Relaxed structures from a DFT study of CH3 adsorbed on Ru(0001) precovered with 1.9 (EtCp) per nm²

They can include metastable forms and reference structures, such as a clean host or a free molecule. Learned potentials proposed many of the starting structures, and made any amorphous part.

A slab (C22H30Ru100), relaxed in rev-vdW-DF2 with the first 50 atoms held:
152
Lattice="13.5531 0 0 -6.7765 11.7373 0 0 0 25" pbc="T T F"
Ru 0 1.565 6
Ru 2.711 1.565 6
Ru 5.421 1.565 6
Ru 8.132 1.565 6
Ru 10.842 1.565 6
Ru -1.355 3.912 6
Ru 1.355 3.912 6
Ru 4.066 3.912 6
Ru 6.777 3.912 6
Ru 9.487 3.912 6
Ru -2.711 6.26 6
Ru 0 6.26 6
Ru 2.711 6.26 6
Ru 5.421 6.26 6
Ru 8.132 6.26 6
Ru -4.066 8.607 6
Ru -1.355 8.607 6
Ru 1.355 8.607 6
Ru 4.066 8.607 6
Ru 6.776 8.607 6
Ru -5.421 10.955 6
Ru -2.711 10.955 6
Ru 0 10.955 6
Ru 2.711 10.955 6
Ru 5.421 10.955 6
Ru 1.355 0.782 8.138
Ru 4.066 0.782 8.138
Ru 6.777 0.782 8.138
Ru 9.487 0.782 8.138
Ru 12.198 0.782 8.138
Ru 0 3.13 8.138
Ru 2.711 3.13 8.138
Ru 5.421 3.13 8.138
Ru 8.132 3.13 8.138
Ru 10.843 3.13 8.138
Ru -1.355 5.477 8.138
Ru 1.355 5.477 8.138
Ru 4.066 5.477 8.138
Ru 6.777 5.477 8.138
Ru 9.487 5.477 8.138
Ru -2.711 7.825 8.138
Ru 0 7.825 8.138
Ru 2.711 7.825 8.138
Ru 5.421 7.825 8.138
Ru 8.132 7.825 8.138
Ru -4.066 10.172 8.138
Ru -1.355 10.172 8.138
Ru 1.355 10.172 8.138
Ru 4.066 10.172 8.138
Ru 6.777 10.172 8.138
Ru -0.006 1.568 10.283
Ru 2.704 1.562 10.28
Ru 5.424 1.56 10.268
Ru 8.139 1.563 10.283
Ru 10.848 1.567 10.274
Ru -1.363 3.904 10.268
Ru 1.359 3.917 10.28
Ru 4.065 3.906 10.253
Ru 6.773 3.918 10.265
Ru 9.496 3.911 10.262
Ru -2.713 6.255 10.283
Ru 0.002 6.264 10.287
Ru 2.715 6.261 10.253
Ru 5.41 6.257 10.287
Ru 8.126 6.261 10.27
Ru -4.062 8.609 10.266
Ru -1.355 8.618 10.292
Ru 1.347 8.612 10.254
Ru 4.06 8.603 10.274
Ru 6.775 8.61 10.252
Ru 2.712 10.949 10.283
Ru -5.426 10.963 10.271
Ru -2.704 10.954 10.26
Ru -0.001 10.951 10.272
Ru 5.419 10.956 10.282
Ru 9.507 0.733 12.341
Ru 1.313 0.818 12.339
Ru 6.795 0.776 12.314
Ru 12.231 0.767 12.336
Ru 0.006 3.102 12.327
Ru 2.724 3.116 12.328
Ru 5.423 3.135 12.313
Ru 8.118 3.119 12.34
Ru -1.347 5.494 12.318
Ru 1.34 5.465 12.344
Ru 6.762 5.468 12.32
Ru -2.685 7.797 12.317
Ru -0.022 7.843 12.333
Ru 5.466 7.848 12.339
Ru 8.117 7.846 12.348
Ru 1.373 10.176 12.327
Ru 4.047 10.19 12.322
Ru 4.091 0.804 12.357
Ru 10.857 3.134 12.435
Ru 4.085 5.472 12.411
Ru 9.492 5.478 12.391
Ru 2.725 7.833 12.402
Ru -4.048 10.158 12.357
Ru 6.758 10.158 12.367
Ru -1.346 10.174 12.472
C 6.785 8.619 14.072
C 8.52 4.766 14.438
C 1.715 7.005 14.444
H 7.704 8.086 14.449
C -3.824 11.563 14.4
C 4.243 0.492 14.479
H 9.613 0.564 14.504
C 8.379 3.307 14.467
C 2.912 4.998 14.461
C 9.919 5.104 14.522
C 1.549 5.548 14.472
C 3.875 6.072 14.523
C 3.116 7.347 14.515
H 6.837 9.666 14.483
C -3.626 10.127 14.477
C 9.732 2.75 14.593
C 10.67 3.83 14.585
H 5.917 8.133 14.569
C -2.168 9.909 14.589
C -1.503 11.177 14.62
H 2.014 0.316 14.687
H 1.141 9.95 14.704
H 7.092 0.574 14.811
H 12.092 1.171 14.828
H 3.123 3.983 14.813
H 7.716 5.436 14.759
H 0.916 7.671 14.781
H 4.361 1.454 14.986
H 7.536 2.841 14.986
H -1.897 3.753 15.037
H 0.343 3.857 15.006
H -0.499 5.419 15.045
H -3.264 6.023 14.982
H 4.841 5.966 15.019
H 3.477 8.25 15.011
H -1.752 8.996 15.02
H -4.334 9.476 14.993
C 9.952 1.388 15.196
C 0.456 4.92 15.3
C -0.229 11.512 15.359
C 0.72 10.361 15.646
C 11.366 1.076 15.66
H 11.432 0.045 16.037
H 9.249 1.295 16.048
H 0.213 9.539 16.175
H 6.239 0.239 16.319
H 1.567 10.692 16.265
H 11.686 1.761 16.461
C 0.712 5.023 16.81
H 1.641 4.503 17.09
H 0.808 6.074 17.122
H -0.114 4.573 17.381

A slab (C22H30Ru100), relaxed in rev-vdW-DF2 with the first 50 atoms held:
152
Lattice="13.5531 0 0 -6.7765 11.7373 0 0 0 25" pbc="T T F"
Ru 0 1.565 6
Ru 2.711 1.565 6
Ru 5.421 1.565 6
Ru 8.132 1.565 6
Ru 10.842 1.565 6
Ru -1.355 3.912 6
Ru 1.355 3.912 6
Ru 4.066 3.912 6
Ru 6.777 3.912 6
Ru 9.487 3.912 6
Ru -2.711 6.26 6
Ru 0 6.26 6
Ru 2.711 6.26 6
Ru 5.421 6.26 6
Ru 8.132 6.26 6
Ru -4.066 8.607 6
Ru -1.355 8.607 6
Ru 1.355 8.607 6
Ru 4.066 8.607 6
Ru 6.776 8.607 6
Ru -5.421 10.955 6
Ru -2.711 10.955 6
Ru 0 10.955 6
Ru 2.711 10.955 6
Ru 5.421 10.955 6
Ru 1.355 0.782 8.138
Ru 4.066 0.782 8.138
Ru 6.777 0.782 8.138
Ru 9.487 0.782 8.138
Ru 12.198 0.782 8.138
Ru 0 3.13 8.138
Ru 2.711 3.13 8.138
Ru 5.421 3.13 8.138
Ru 8.132 3.13 8.138
Ru 10.843 3.13 8.138
Ru -1.355 5.477 8.138
Ru 1.355 5.477 8.138
Ru 4.066 5.477 8.138
Ru 6.777 5.477 8.138
Ru 9.487 5.477 8.138
Ru -2.711 7.825 8.138
Ru 0 7.825 8.138
Ru 2.711 7.825 8.138
Ru 5.421 7.825 8.138
Ru 8.132 7.825 8.138
Ru -4.066 10.172 8.138
Ru -1.355 10.172 8.138
Ru 1.355 10.172 8.138
Ru 4.066 10.172 8.138
Ru 6.777 10.172 8.138
Ru 6.771 8.612 10.249
Ru -0.006 1.569 10.276
Ru 2.706 1.562 10.266
Ru 5.422 1.561 10.276
Ru 8.14 1.562 10.277
Ru 10.842 1.555 10.265
Ru -1.36 3.915 10.266
Ru 1.357 3.916 10.258
Ru 4.061 3.919 10.26
Ru 6.786 3.923 10.27
Ru 9.492 3.916 10.262
Ru -2.718 6.26 10.273
Ru -0.005 6.263 10.287
Ru 2.71 6.257 10.264
Ru 5.413 6.26 10.296
Ru 8.133 6.259 10.279
Ru -4.067 8.61 10.265
Ru -1.352 8.623 10.282
Ru 1.353 8.608 10.271
Ru 4.062 8.604 10.274
Ru -2.707 10.95 10.259
Ru -5.428 10.96 10.275
Ru 0.001 10.951 10.272
Ru 2.713 10.956 10.284
Ru 5.422 10.957 10.277
Ru 9.516 0.738 12.335
Ru 1.3 0.794 12.329
Ru 4.082 0.795 12.333
Ru 6.81 0.775 12.324
Ru 12.228 0.764 12.334
Ru -0.001 3.101 12.318
Ru 2.695 3.144 12.347
Ru 5.435 3.132 12.315
Ru 8.122 3.136 12.345
Ru -1.358 5.506 12.309
Ru 6.779 5.488 12.313
Ru -2.705 7.807 12.307
Ru -0.012 7.841 12.323
Ru 2.712 7.85 12.321
Ru 8.117 7.847 12.348
Ru 1.385 10.154 12.332
Ru 4.042 10.195 12.331
Ru 10.867 3.127 12.389
Ru 1.322 5.506 12.408
Ru 4.066 5.497 12.435
Ru 5.443 7.848 12.362
Ru -4.046 10.165 12.382
Ru -1.351 10.169 12.447
Ru 6.755 10.16 12.371
Ru 9.494 5.474 12.454
C 6.775 8.621 14.067
C 4.161 0.468 14.448
C 9.725 2.689 14.444
C 2.622 3.673 14.449
C -3.854 11.428 14.412
H 7.115 0.668 14.524
C 8.438 3.385 14.459
C 10.793 3.655 14.516
C 1.444 4.56 14.466
C 3.806 4.556 14.53
C 8.755 4.825 14.53
C 1.883 5.929 14.513
C 3.36 5.921 14.538
H 5.883 8.118 14.521
H 7.677 8.073 14.458
H 6.806 9.653 14.508
C -3.529 10.023 14.506
H 5.497 3.205 14.59
C 10.181 5.007 14.584
C -2.054 9.925 14.594
C -1.506 11.245 14.586
H 1.957 0.106 14.722
H 9.838 1.645 14.755
H 0.47 4.226 14.833
H 1.034 9.953 14.784
H 8.058 5.559 14.943
H 1.295 6.744 14.938
H 4.207 1.42 14.98
H 2.588 2.741 15.024
H 7.596 2.967 15.014
H -1.801 3.433 14.988
H 5.86 4.887 15.014
H -1.663 6.25 15.003
H 3.939 6.732 14.985
H -1.548 9.062 15.028
H -4.18 9.301 15.001
C 5.101 4.097 15.141
H -3.217 7.072 15.142
C -0.209 11.698 15.208
C -2.704 6.119 15.359
C 0.749 10.598 15.64
H 6.306 0.593 16.081
H 1.675 11.023 16.052
H 0.291 9.951 16.404
C 4.969 3.732 16.627
H 4.248 2.916 16.783
C -2.708 5.849 16.871
H 5.939 3.415 17.04
H -2.181 4.913 17.109
H 4.619 4.603 17.203
H 9.815 5.761 17.25
H -2.212 6.667 17.415

A slab (C22H30Ru100), relaxed in rev-vdW-DF2 with the first 50 atoms held:
152
Lattice="13.5531 0 0 -6.7765 11.7373 0 0 0 25" pbc="T T F"
Ru 0 1.565 6
Ru 2.711 1.565 6
Ru 5.421 1.565 6
Ru 8.132 1.565 6
Ru 10.842 1.565 6
Ru -1.355 3.912 6
Ru 1.355 3.912 6
Ru 4.066 3.912 6
Ru 6.777 3.912 6
Ru 9.487 3.912 6
Ru -2.711 6.26 6
Ru 0 6.26 6
Ru 2.711 6.26 6
Ru 5.421 6.26 6
Ru 8.132 6.26 6
Ru -4.066 8.607 6
Ru -1.355 8.607 6
Ru 1.355 8.607 6
Ru 4.066 8.607 6
Ru 6.776 8.607 6
Ru -5.421 10.955 6
Ru -2.711 10.955 6
Ru 0 10.955 6
Ru 2.711 10.955 6
Ru 5.421 10.955 6
Ru 1.355 0.782 8.138
Ru 4.066 0.782 8.138
Ru 6.777 0.782 8.138
Ru 9.487 0.782 8.138
Ru 12.198 0.782 8.138
Ru 0 3.13 8.138
Ru 2.711 3.13 8.138
Ru 5.421 3.13 8.138
Ru 8.132 3.13 8.138
Ru 10.843 3.13 8.138
Ru -1.355 5.477 8.138
Ru 1.355 5.477 8.138
Ru 4.066 5.477 8.138
Ru 6.777 5.477 8.138
Ru 9.487 5.477 8.138
Ru -2.711 7.825 8.138
Ru 0 7.825 8.138
Ru 2.711 7.825 8.138
Ru 5.421 7.825 8.138
Ru 8.132 7.825 8.138
Ru -4.066 10.172 8.138
Ru -1.355 10.172 8.138
Ru 1.355 10.172 8.138
Ru 4.066 10.172 8.138
Ru 6.777 10.172 8.138
Ru 8.14 6.259 10.248
Ru -0.009 10.946 10.249
Ru 0.007 1.568 10.279
Ru 2.708 1.556 10.276
Ru 5.424 1.558 10.281
Ru 8.126 1.562 10.267
Ru 10.844 1.562 10.267
Ru -1.35 3.906 10.282
Ru 1.336 3.907 10.255
Ru 4.059 3.923 10.274
Ru 6.784 3.905 10.289
Ru 9.484 3.912 10.271
Ru -2.707 6.259 10.275
Ru -0.005 6.267 10.26
Ru 2.704 6.263 10.273
Ru 5.424 6.263 10.281
Ru -4.066 8.614 10.281
Ru -1.347 8.61 10.283
Ru 1.349 8.609 10.28
Ru 4.071 8.612 10.289
Ru 6.779 8.607 10.255
Ru -5.423 10.958 10.273
Ru -2.701 10.959 10.278
Ru 2.711 10.962 10.277
Ru 5.419 10.954 10.264
Ru 1.32 0.771 12.332
Ru 12.242 0.76 12.325
Ru 0.006 3.077 12.335
Ru 2.725 3.099 12.343
Ru 5.36 3.129 12.319
Ru 10.861 3.127 12.34
Ru 1.369 5.48 12.342
Ru 4.06 5.499 12.318
Ru 9.487 5.48 12.325
Ru -2.716 7.854 12.316
Ru 2.72 7.86 12.314
Ru -4.051 10.182 12.335
Ru -1.372 10.175 12.331
Ru 1.337 10.165 12.315
Ru 4.069 10.172 12.322
Ru 6.762 10.204 12.324
Ru 4.047 0.791 12.368
Ru 6.793 0.755 12.435
Ru 9.521 0.761 12.368
Ru 8.125 3.11 12.367
Ru -1.374 5.492 12.363
Ru 6.773 5.46 12.39
Ru 5.406 7.83 12.441
Ru 8.145 7.837 12.355
Ru 0.006 7.827 12.467
C 3.929 2.399 14.075
H 11.143 3.285 14.291
C -0.031 4.984 14.399
C 7.689 6.208 14.383
C 7.77 0.22 14.495
C 9.208 0.518 14.521
H 3.973 1.352 14.483
C 7.05 1.462 14.511
C 9.36 1.949 14.542
C 8.035 2.57 14.487
H 3.008 2.857 14.523
H 4.793 2.962 14.498
C 1.19 5.774 14.468
C 6.302 5.796 14.484
C -1.182 5.867 14.489
C 5.489 7.032 14.527
C 7.793 7.681 14.478
C 6.389 8.156 14.495
C -0.648 7.241 14.583
C 0.784 7.191 14.595
H -4.16 10.149 14.621
H -0.058 3.924 14.679
H 8.519 5.58 14.734
H 2.648 8.272 14.821
H 6.121 9.139 14.891
H 0.576 11.031 14.891
H 3.167 11.561 14.929
H 6.086 1.555 15.005
H 5.989 4.881 14.992
H 2.083 5.394 14.97
H -2.105 5.578 14.997
H 4.509 7.066 15.007
H -1.218 8.064 15.022
H 12.016 1.052 15.085
C 10.567 2.679 15.068
H 7.854 3.479 15.07
H -3.766 7.768 15.252
C 1.661 8.179 15.322
H 1.207 9.179 15.257
C 8.804 8.222 15.477
C -4.603 9.735 15.554
H 10.205 3.48 15.739
H -5.565 10.246 15.705
C 11.588 1.798 15.778
H -1.132 2.402 16.166
H -3.927 10.023 16.374
H 8.511 7.846 16.48
H 11.125 1.267 16.623
C 1.869 7.795 16.794
H 2.374 6.823 16.89
H 0.904 7.726 17.32
H 2.487 8.549 17.306

A slab (C22H30Ru100), relaxed in rev-vdW-DF2 with the first 50 atoms held:
152
Lattice="13.5531 0 0 -6.7765 11.7373 0 0 0 25" pbc="T T F"
Ru 0 1.565 6
Ru 2.711 1.565 6
Ru 5.421 1.565 6
Ru 8.132 1.565 6
Ru 10.842 1.565 6
Ru -1.355 3.912 6
Ru 1.355 3.912 6
Ru 4.066 3.912 6
Ru 6.777 3.912 6
Ru 9.487 3.912 6
Ru -2.711 6.26 6
Ru 0 6.26 6
Ru 2.711 6.26 6
Ru 5.421 6.26 6
Ru 8.132 6.26 6
Ru -4.066 8.607 6
Ru -1.355 8.607 6
Ru 1.355 8.607 6
Ru 4.066 8.607 6
Ru 6.776 8.607 6
Ru -5.421 10.955 6
Ru -2.711 10.955 6
Ru 0 10.955 6
Ru 2.711 10.955 6
Ru 5.421 10.955 6
Ru 1.355 0.782 8.138
Ru 4.066 0.782 8.138
Ru 6.777 0.782 8.138
Ru 9.487 0.782 8.138
Ru 12.198 0.782 8.138
Ru 0 3.13 8.138
Ru 2.711 3.13 8.138
Ru 5.421 3.13 8.138
Ru 8.132 3.13 8.138
Ru 10.843 3.13 8.138
Ru -1.355 5.477 8.138
Ru 1.355 5.477 8.138
Ru 4.066 5.477 8.138
Ru 6.777 5.477 8.138
Ru 9.487 5.477 8.138
Ru -2.711 7.825 8.138
Ru 0 7.825 8.138
Ru 2.711 7.825 8.138
Ru 5.421 7.825 8.138
Ru 8.132 7.825 8.138
Ru -4.066 10.172 8.138
Ru -1.355 10.172 8.138
Ru 1.355 10.172 8.138
Ru 4.066 10.172 8.138
Ru 6.777 10.172 8.138
Ru -0.005 1.565 10.274
Ru 2.708 1.556 10.282
Ru 5.422 1.561 10.266
Ru 8.14 1.562 10.275
Ru 10.844 1.558 10.265
Ru -1.358 3.908 10.267
Ru 1.356 3.912 10.281
Ru 4.069 3.913 10.266
Ru 6.778 3.915 10.272
Ru 9.493 3.916 10.261
Ru -2.717 6.257 10.277
Ru 0.002 6.264 10.286
Ru 2.714 6.261 10.256
Ru 5.406 6.255 10.294
Ru 8.135 6.26 10.274
Ru -4.063 8.607 10.267
Ru -1.355 8.617 10.288
Ru 1.345 8.614 10.252
Ru 4.062 8.603 10.272
Ru 6.776 8.608 10.252
Ru 2.714 10.949 10.28
Ru -5.425 10.961 10.274
Ru -2.705 10.953 10.263
Ru 0 10.952 10.273
Ru 5.42 10.954 10.283
Ru 9.51 0.733 12.334
Ru 1.296 0.801 12.334
Ru 4.098 0.793 12.348
Ru 6.802 0.781 12.316
Ru 12.226 0.765 12.337
Ru -0.009 3.094 12.323
Ru 2.714 3.102 12.338
Ru 5.436 3.142 12.314
Ru 8.116 3.131 12.345
Ru -1.35 5.492 12.313
Ru 1.336 5.465 12.333
Ru 6.764 5.468 12.318
Ru -2.696 7.801 12.31
Ru -0.017 7.843 12.328
Ru 5.464 7.849 12.341
Ru 8.117 7.843 12.35
Ru 1.381 10.189 12.324
Ru 4.046 10.204 12.325
Ru 10.866 3.133 12.385
Ru 4.081 5.492 12.412
Ru 9.491 5.472 12.448
Ru 2.715 7.838 12.398
Ru -4.043 10.162 12.382
Ru 6.759 10.156 12.368
Ru -1.342 10.168 12.459
C 6.781 8.619 14.075
H 2.676 2.853 14.333
C 9.604 2.684 14.442
C 1.675 7.111 14.443
C -3.83 11.423 14.424
C 4.202 0.434 14.461
C 8.339 3.41 14.466
C 10.698 3.625 14.512
C 8.686 4.841 14.526
C 1.478 5.662 14.473
C 3.088 7.397 14.518
H 7.694 8.081 14.453
H 6.827 9.66 14.496
C -3.539 10.01 14.505
C 10.116 4.99 14.583
C 2.798 5.053 14.553
C 3.791 6.093 14.558
H 5.908 8.126 14.56
C -2.066 9.878 14.592
C -1.484 11.185 14.595
H 1.99 0.121 14.733
H 7.079 0.666 14.666
H 9.697 1.634 14.742
H 1.185 10.046 14.694
H 0.899 7.81 14.769
H 0.6 5.212 14.941
H 7.996 5.59 14.925
H 4.279 1.379 15.002
H 7.457 3.016 14.977
H -1.906 3.378 14.994
H 4.758 5.957 15.047
H -1.707 6.212 14.978
H 3.485 8.295 14.994
H -1.588 8.999 15.027
H -4.205 9.302 14.999
C 3.033 3.66 15.053
H 4.118 3.501 15.163
H -3.249 7.049 15.153
C -0.207 11.617 15.277
C -2.743 6.088 15.354
C 0.794 10.527 15.616
H 6.27 0.404 16.207
H 1.197 3.36 16.199
H 0.342 9.741 16.242
H 1.66 10.941 16.152
C 2.285 3.351 16.357
H 2.562 2.355 16.732
C -2.718 5.811 16.864
H 2.529 4.097 17.129
H -2.191 4.87 17.087
H 9.813 5.725 17.264
H -2.206 6.623 17.403
